Relaxed structures: Fm-3m Cu(100) on Ibam SiSe2(110)

10 cells of Cu(100) on 2 of SiSe2(110), with [01-3] along [001]; the film is strained by +3.7% and +0.6% in the plane and −3.1% along its normal. The learned potential PET-MAD placed the film on the substrate, for up to three pairs of terminations. DFT then relaxed up to 6 Å on each side of the interface, with the rest of the substrate held and the rest of the film rigid, and the same atoms of each slab alone.

The interface (Cu70Se32Si16), relaxed in r2SCAN+rVV10:
118
Lattice="5.8508 0 0 0 11.3601 0 0 0 44.8" pbc="T T F"
Se 5.833 3.573 7.049
Se 2.908 9.253 7.049
Se 2.906 5.561 8.389
Se 5.831 11.241 8.389
Si 1.444 3.853 8.773
Si 4.37 3.853 8.772
Si 1.444 9.533 8.772
Si 4.37 9.533 8.773
Se 2.905 2.138 9.124
Se 5.83 7.819 9.124
Se 5.833 4.134 10.5
Se 2.908 9.814 10.5
Se 0 0.337 12.169
Se 2.925 6.017 12.169
Se 2.925 2.368 13.434
Se 0 8.048 13.434
Si 1.463 0.674 13.89
Si 4.388 0.674 13.89
Si 1.463 6.354 13.89
Si 4.388 6.354 13.89
Se 0 4.661 14.346
Se 2.925 10.341 14.346
Se 0 1.011 15.612
Se 2.925 6.691 15.612
Se 2.925 2.84 17.268
Se 0 8.52 17.268
Se 0 4.871 18.533
Se 2.925 10.551 18.533
Si 1.463 3.177 18.989
Si 4.388 3.177 18.989
Si 1.463 8.857 18.989
Si 4.388 8.857 18.989
Se 0 1.484 19.445
Se 2.925 7.164 19.445
Se 2.925 3.514 20.71
Se 0 9.194 20.71
Se 0.469 5.313 22.442
Se 2.334 11.148 22.481
Se 3.415 7.686 23.056
Se 5.251 2.091 23.306
Si 1.971 6.175 23.938
Si 4.858 6.197 23.969
Si 0.836 0.499 24.061
Si 3.799 0.525 24.075
Se 5.223 10.288 24.926
Se 3.408 4.735 25.072
Se 0.52 7.239 25.394
Se 2.309 1.28 25.765
Cu 2.907 5.323 27.481
Cu 5.165 9.924 27.474
Cu 2.801 10.992 27.549
Cu 0.443 0.824 27.607
Cu 4.046 1.936 27.623
Cu 1.639 3.095 27.562
Cu 5.199 4.149 27.587
Cu 0.506 6.389 27.58
Cu 4.003 7.625 27.579
Cu 1.699 8.723 27.567
Cu 2.268 7.008 29.243
Cu 5.765 8.189 29.239
Cu 3.436 9.325 29.225
Cu 1.064 10.432 29.243
Cu 4.577 0.201 29.269
Cu 2.248 1.363 29.308
Cu 5.773 2.495 29.291
Cu 3.411 3.642 29.271
Cu 1.117 4.764 29.252
Cu 4.597 5.896 29.258
Cu 0.492 0.774 30.994
Cu 4.013 1.925 30.998
Cu 1.667 3.07 31.006
Cu 5.186 4.203 30.994
Cu 2.846 5.338 31.004
Cu 0.5 6.474 30.973
Cu 4.007 7.614 30.982
Cu 1.679 8.729 30.979
Cu 5.18 9.866 30.997
Cu 2.832 11 30.988
Cu 4.596 0.219 32.719
Cu 2.255 1.355 32.719
Cu 5.766 2.491 32.719
Cu 3.425 3.627 32.719
Cu 1.085 4.763 32.719
Cu 4.596 5.899 32.719
Cu 2.255 7.036 32.719
Cu 5.766 8.171 32.719
Cu 3.425 9.307 32.719
Cu 1.085 10.444 32.719
Cu 0.5 0.788 34.416
Cu 4.01 1.924 34.416
Cu 1.67 3.06 34.416
Cu 5.18 4.196 34.416
Cu 2.84 5.332 34.416
Cu 0.5 6.468 34.416
Cu 4.01 7.604 34.416
Cu 1.67 8.74 34.416
Cu 5.18 9.876 34.416
Cu 2.84 11.012 34.416
Cu 4.593 0.218 36.145
Cu 2.252 1.354 36.145
Cu 5.763 2.49 36.145
Cu 3.423 3.626 36.145
Cu 1.082 4.762 36.145
Cu 4.593 5.898 36.145
Cu 2.252 7.034 36.145
Cu 5.763 8.17 36.145
Cu 3.423 9.306 36.145
Cu 1.082 10.442 36.145
Cu 0.497 0.785 37.809
Cu 4.008 1.921 37.809
Cu 1.667 3.057 37.809
Cu 5.178 4.193 37.809
Cu 2.838 5.329 37.809
Cu 0.497 6.465 37.809
Cu 4.008 7.601 37.809
Cu 1.667 8.737 37.809
Cu 5.178 9.873 37.809
Cu 2.838 11.009 37.809

The strained slab of Fm-3m Cu(100) alone (Cu70), relaxed in r2SCAN+rVV10:
70
Lattice="5.8508 0 0 0 11.3601 0 0 0 24" pbc="T T F"
Cu 0.499 0.787 6.878
Cu 4.011 1.924 6.878
Cu 1.67 3.059 6.878
Cu 5.18 4.196 6.878
Cu 2.84 5.332 6.878
Cu 0.499 6.468 6.878
Cu 4.009 7.605 6.878
Cu 1.669 8.741 6.878
Cu 5.18 9.877 6.878
Cu 2.84 11.012 6.878
Cu 4.595 0.22 8.55
Cu 2.255 1.356 8.55
Cu 5.766 2.492 8.549
Cu 3.425 3.628 8.549
Cu 1.085 4.764 8.548
Cu 4.595 5.901 8.548
Cu 2.254 7.036 8.549
Cu 5.765 8.172 8.549
Cu 3.425 9.308 8.549
Cu 1.085 10.444 8.55
Cu 0.5 0.789 10.278
Cu 4.01 1.925 10.277
Cu 1.67 3.061 10.277
Cu 5.181 4.196 10.277
Cu 2.841 5.332 10.277
Cu 0.5 6.468 10.277
Cu 4.01 7.604 10.277
Cu 1.67 8.74 10.277
Cu 5.18 9.876 10.277
Cu 2.84 11.012 10.278
Cu 4.596 0.22 12
Cu 2.256 1.356 12
Cu 5.766 2.492 12
Cu 3.426 3.628 12
Cu 1.086 4.764 12
Cu 4.596 5.901 12
Cu 2.256 7.037 12
Cu 5.766 8.172 12
Cu 3.426 9.309 12
Cu 1.086 10.444 12
Cu 0.5 0.789 13.697
Cu 4.011 1.925 13.697
Cu 1.67 3.061 13.697
Cu 5.181 4.197 13.697
Cu 2.841 5.333 13.697
Cu 0.5 6.469 13.697
Cu 4.011 7.605 13.697
Cu 1.67 8.741 13.697
Cu 5.181 9.877 13.697
Cu 2.841 11.013 13.697
Cu 4.593 0.219 15.426
Cu 2.253 1.355 15.426
Cu 5.763 2.491 15.426
Cu 3.423 3.627 15.426
Cu 1.083 4.763 15.426
Cu 4.593 5.899 15.426
Cu 2.253 7.035 15.426
Cu 5.763 8.171 15.426
Cu 3.423 9.307 15.426
Cu 1.083 10.443 15.426
Cu 0.498 0.786 17.09
Cu 4.008 1.922 17.09
Cu 1.668 3.058 17.09
Cu 5.179 4.194 17.09
Cu 2.838 5.33 17.09
Cu 0.498 6.466 17.09
Cu 4.008 7.602 17.09
Cu 1.668 8.738 17.09
Cu 5.179 9.874 17.09
Cu 2.838 11.01 17.09
